Relaxed structures: F-43m CuI(110) on I-42d CuAlTe2(110)

2 cells of CuI(110) on 1 of CuAlTe2(110), with [1-1-2] along [1-11]; the film is strained by +0.5% and −0.1% in the plane and +0.0% along its normal. The learned potential PET-MAD placed the film on the substrate, for up to three pairs of terminations. DFT then relaxed up to 6 Å on each side of the interface, with the rest of the substrate held and the rest of the film rigid, and the same atoms of each slab alone.

The interface (9 Al, 27 Cu, 18 I and 18 Te atoms), relaxed in r2SCAN+rVV10:
72
Lattice="7.3394 0 0 -2.4061 6.9338 0 0 0 50.4" pbc="T T F"
Te -0.092 2.566 6.923
Te 2.344 6.087 7.264
Cu 6.935 0.307 7.964
Al 1.873 3.648 8.056
Cu -0.842 3.397 9.216
Al 3.651 0.074 9.428
Te -1.187 5.999 9.437
Te 3.84 2.682 9.454
Te 0.058 2.599 11.516
Cu 2.492 3.472 11.498
Te 2.444 6.05 11.587
Al 4.923 6.899 11.559
Te 3.663 2.569 13.637
Cu 3.67 0 13.675
Al -1.203 3.467 13.675
Te -1.166 6.098 13.713
Cu 0 0 15.803
Te -0.007 2.569 15.841
Al 2.467 3.467 15.803
Te 2.504 6.098 15.765
Al 3.67 0 17.93
Cu -1.203 3.467 17.93
Te -1.21 6.036 17.892
Te 3.707 2.631 17.968
Te 0.031 2.623 20.022
Cu 2.469 3.454 20.064
Te 2.46 6.027 20.081
Al 4.931 6.921 20.053
Te 3.65 2.541 22.158
Al 6.114 3.464 22.169
Te -1.148 6.087 22.202
Cu 1.29 6.894 22.182
Al 2.402 3.616 24.194
Cu 4.865 6.915 24.2
Te -0.013 2.555 24.331
Te 2.451 6.166 24.321
Cu -1.211 3.542 26.319
I 3.603 2.618 26.431
Cu 1.181 6.832 26.361
I -1.302 6.124 26.454
Cu 7.214 0.056 28.542
I -0.121 2.657 28.533
Cu 2.319 3.541 28.528
I 2.361 6.129 28.57
I 3.556 2.658 30.636
Cu 6.006 3.528 30.65
Cu 3.529 0.062 30.663
I -1.313 6.121 30.658
Cu 7.211 0.058 32.759
I -0.111 2.656 32.76
Cu 2.338 3.525 32.759
I 2.356 6.123 32.76
Cu 3.541 0.058 34.876
I 3.559 2.656 34.876
Cu 6.008 3.525 34.876
I -1.314 6.123 34.876
Cu 7.211 0.058 36.993
I -0.111 2.656 36.993
Cu 2.338 3.525 36.993
I 2.356 6.123 36.993
I 3.603 2.629 39.064
I -1.27 6.096 39.064
Cu 3.572 0.04 39.186
Cu 6.039 3.507 39.186
I 0.015 2.581 41.182
I 2.482 6.048 41.182
Cu 2.565 3.386 41.316
Cu -2.308 6.853 41.316
Cu 2.997 0.431 42.305
Cu 5.464 3.898 42.305
I 3.616 2.603 43.489
I -1.257 6.07 43.489

The strained slab of F-43m CuI(110) alone (18 Cu and 18 I atoms), relaxed in r2SCAN+rVV10:
36
Lattice="7.3394 0 0 -2.4061 6.9338 0 0 0 30.24" pbc="T T F"
I 3.806 2.702 6.545
I -1.057 6.171 6.541
Cu 3.132 0.601 7.82
Cu 5.607 4.064 7.794
Cu 2.505 3.164 8.666
Cu 4.984 6.631 8.662
I 0.012 2.446 8.783
I 2.486 5.912 8.784
Cu 3.596 0.033 10.703
Cu 6.065 3.5 10.711
I 3.634 2.603 10.932
I -1.239 6.071 10.931
Cu 7.216 0.052 12.97
I -0.105 2.65 12.97
Cu 2.343 3.519 12.97
I 2.361 6.117 12.97
Cu 3.546 0.052 15.086
I 3.564 2.65 15.087
Cu 6.013 3.519 15.086
I -1.308 6.117 15.087
Cu 7.216 0.052 17.203
I -0.105 2.65 17.203
Cu 2.343 3.519 17.203
I 2.361 6.117 17.203
I 3.608 2.623 19.274
I -1.265 6.09 19.274
Cu 3.578 0.034 19.397
Cu 6.044 3.501 19.397
I 0.02 2.575 21.393
I 2.487 6.042 21.393
Cu 2.57 3.38 21.526
Cu -2.303 6.847 21.526
Cu 3.002 0.425 22.515
Cu 5.469 3.892 22.515
I 3.621 2.597 23.699
I -1.252 6.064 23.699
